Relaxed structures: P63/mmc Mg(0001) on Fm-3m GdSb(100)

16 cells of Mg(0001) on 7 of GdSb(100), with [11-20] along [001]; the film is strained by +0.1% and −0.9% in the plane and +0.3% along its normal. The learned potential PET-MAD placed the film on the substrate, for up to three pairs of terminations. DFT then relaxed up to 6 Å on each side of the interface, with the rest of the substrate held and the rest of the film rigid, and the same atoms of each slab alone.

The interface (Gd28Mg80Sb28), relaxed in r2SCAN+rVV10:
136
Lattice="4.4039 4.4039 0 -17.6155 13.2117 0 0 0 35.84" pbc="T T F"
Sb -0.003 0.007 6.61
Sb -4.406 4.411 6.61
Sb -0.002 4.411 6.61
Sb -8.81 8.815 6.61
Sb -4.406 8.815 6.61
Sb -13.214 13.219 6.61
Sb -8.81 13.219 6.61
Gd -2.206 2.21 6.853
Gd 2.198 2.21 6.853
Gd -6.61 6.614 6.853
Gd -2.206 6.614 6.853
Gd -11.013 11.018 6.853
Gd -6.61 11.018 6.853
Gd -11.014 15.422 6.853
Gd 0.002 0.006 9.761
Sb -2.203 2.208 9.839
Sb 2.201 2.208 9.839
Gd -4.402 4.41 9.761
Gd 0.002 4.41 9.761
Sb -6.606 6.612 9.839
Sb -2.203 6.612 9.839
Gd -8.806 8.814 9.761
Gd -4.402 8.814 9.761
Sb -11.01 11.016 9.839
Sb -6.606 11.016 9.839
Gd -13.21 13.218 9.761
Gd -8.806 13.218 9.761
Sb -11.01 15.42 9.839
Sb 0 0.009 12.839
Sb 0.006 4.407 12.841
Sb -13.211 13.219 12.85
Gd -2.199 2.208 12.919
Gd 2.204 2.209 12.918
Sb -4.398 4.405 12.871
Gd -6.603 6.612 12.928
Gd -2.197 6.608 12.906
Sb -8.807 8.818 12.89
Sb -4.399 8.812 12.863
Gd -11.009 11.018 12.927
Gd -6.605 11.019 12.895
Sb -8.811 13.225 12.854
Gd -11.014 15.425 12.914
Gd 0.006 0.006 15.815
Gd 0.019 4.398 15.816
Gd -13.238 13.247 15.836
Gd -8.819 13.237 15.843
Gd -4.381 4.384 15.888
Gd -8.815 8.826 15.939
Gd -4.391 8.808 15.862
Sb -2.169 6.577 16.017
Sb -6.612 11.028 15.957
Sb -11.031 15.445 16.112
Sb -2.172 2.183 16.212
Sb 2.202 2.214 16.153
Sb -6.585 6.598 16.192
Sb -11.044 11.058 16.201
Mg -15.51 13.327 18.637
Mg -13.304 15.532 18.634
Mg -1.857 4.082 18.705
Mg 0.348 6.284 18.707
Mg 1.204 3.225 18.829
Mg -2.683 7.119 18.781
Mg -11.613 9.447 18.807
Mg -6.418 10.847 18.771
Mg -9.424 11.639 18.808
Mg -10.205 14.636 18.809
Mg -0.941 0.965 18.876
Mg -5.674 7.884 18.875
Mg -3.453 10.104 18.871
Mg -12.475 12.502 18.989
Mg -4.834 4.863 19.127
Mg -8.653 8.68 19.228
Mg 0.819 1.423 21.423
Mg -2.231 2.261 21.371
Mg 3.009 3.612 21.426
Mg -7.712 12.144 21.445
Mg -13.801 13.828 21.448
Mg -11.576 16.008 21.351
Mg -0.022 4.455 21.455
Mg -3.018 5.283 21.488
Mg -6.099 6.126 21.493
Mg -9.117 6.9 21.544
Mg -0.849 7.452 21.492
Mg -3.861 8.294 21.501
Mg -6.873 9.145 21.543
Mg -9.962 9.989 21.529
Mg -12.961 10.774 21.473
Mg -10.746 12.989 21.474
Mg -0.951 0.979 24.094
Mg 1.251 3.18 24.094
Mg -1.777 4.006 24.094
Mg -4.805 4.832 24.094
Mg 0.425 6.208 24.094
Mg -2.603 7.034 24.094
Mg -5.63 7.859 24.094
Mg -8.658 8.685 24.094
Mg -11.686 9.511 24.094
Mg -3.428 10.062 24.094
Mg -6.456 10.887 24.094
Mg -9.484 11.713 24.094
Mg -12.511 12.539 24.094
Mg -15.539 13.364 24.094
Mg -10.309 14.741 24.094
Mg -13.337 15.566 24.094
Mg 0.8 1.43 26.696
Mg -2.228 2.256 26.696
Mg 3.002 3.632 26.696
Mg -0.026 4.458 26.696
Mg -3.053 5.284 26.696
Mg -6.081 6.109 26.696
Mg -9.109 6.935 26.696
Mg -0.851 7.486 26.696
Mg -3.879 8.311 26.696
Mg -6.907 9.137 26.696
Mg -9.934 9.963 26.696
Mg -12.962 10.788 26.696
Mg -7.732 12.165 26.696
Mg -10.76 12.99 26.696
Mg -13.788 13.816 26.696
Mg -11.586 16.018 26.696
Mg -0.95 0.979 29.318
Mg 1.252 3.181 29.318
Mg -1.775 4.007 29.318
Mg -4.803 4.832 29.318
Mg 0.427 6.209 29.318
Mg -2.601 7.035 29.318
Mg -5.629 7.86 29.318
Mg -8.657 8.686 29.318
Mg -11.684 9.512 29.318
Mg -3.427 10.062 29.318
Mg -6.455 10.888 29.318
Mg -9.482 11.714 29.318
Mg -12.51 12.539 29.318
Mg -15.538 13.365 29.318
Mg -10.308 14.741 29.318
Mg -13.336 15.567 29.318

The strained slab of P63/mmc Mg(0001) alone (Mg80), relaxed in r2SCAN+rVV10:
80
Lattice="4.4039 4.4039 0 -17.6155 13.2117 0 0 0 24" pbc="T T F"
Mg -0.949 0.984 6.783
Mg 1.253 3.185 6.781
Mg -1.774 4.01 6.783
Mg -4.8 4.838 6.776
Mg 0.428 6.214 6.781
Mg -2.597 7.039 6.78
Mg -5.622 7.864 6.782
Mg -8.653 8.696 6.79
Mg -11.683 9.517 6.785
Mg -3.423 10.069 6.785
Mg -6.448 10.894 6.778
Mg -9.48 11.719 6.784
Mg -12.509 12.544 6.782
Mg -15.537 13.368 6.781
Mg -10.307 14.745 6.78
Mg -13.335 15.571 6.783
Mg 0.806 1.431 9.402
Mg -2.219 2.258 9.406
Mg 3.008 3.633 9.405
Mg -0.019 4.459 9.403
Mg -3.046 5.285 9.404
Mg -6.072 6.11 9.403
Mg -9.104 6.934 9.405
Mg -0.844 7.487 9.403
Mg -3.872 8.313 9.407
Mg -6.901 9.136 9.4
Mg -9.931 9.963 9.406
Mg -12.957 10.79 9.406
Mg -7.728 12.163 9.406
Mg -10.754 12.991 9.403
Mg -13.782 13.817 9.403
Mg -11.58 16.019 9.404
Mg -0.953 0.98 12.001
Mg 1.249 3.182 12.001
Mg -1.778 4.008 12.001
Mg -4.806 4.834 12.001
Mg 0.424 6.21 12.001
Mg -2.604 7.036 12.001
Mg -5.632 7.861 12.001
Mg -8.659 8.687 12.001
Mg -11.687 9.513 12.001
Mg -3.43 10.063 12.001
Mg -6.457 10.889 12.001
Mg -9.485 11.715 12.001
Mg -12.513 12.541 12.001
Mg -15.54 13.366 12.001
Mg -10.311 14.742 12.001
Mg -13.338 15.568 12.001
Mg 0.799 1.432 14.602
Mg -2.229 2.258 14.602
Mg 3.001 3.634 14.602
Mg -0.027 4.46 14.602
Mg -3.055 5.285 14.602
Mg -6.082 6.111 14.602
Mg -9.11 6.937 14.602
Mg -0.853 7.487 14.602
Mg -3.88 8.313 14.602
Mg -6.908 9.139 14.602
Mg -9.936 9.965 14.602
Mg -12.963 10.79 14.602
Mg -7.734 12.167 14.602
Mg -10.761 12.992 14.602
Mg -13.789 13.818 14.602
Mg -11.587 16.02 14.602
Mg -0.951 0.981 17.224
Mg 1.251 3.183 17.224
Mg -1.777 4.009 17.224
Mg -4.804 4.834 17.224
Mg 0.425 6.211 17.224
Mg -2.603 7.036 17.224
Mg -5.63 7.862 17.224
Mg -8.658 8.688 17.224
Mg -11.686 9.514 17.224
Mg -3.428 10.064 17.224
Mg -6.456 10.89 17.224
Mg -9.484 11.716 17.224
Mg -12.511 12.541 17.224
Mg -15.539 13.367 17.224
Mg -10.309 14.743 17.224
Mg -13.337 15.569 17.224
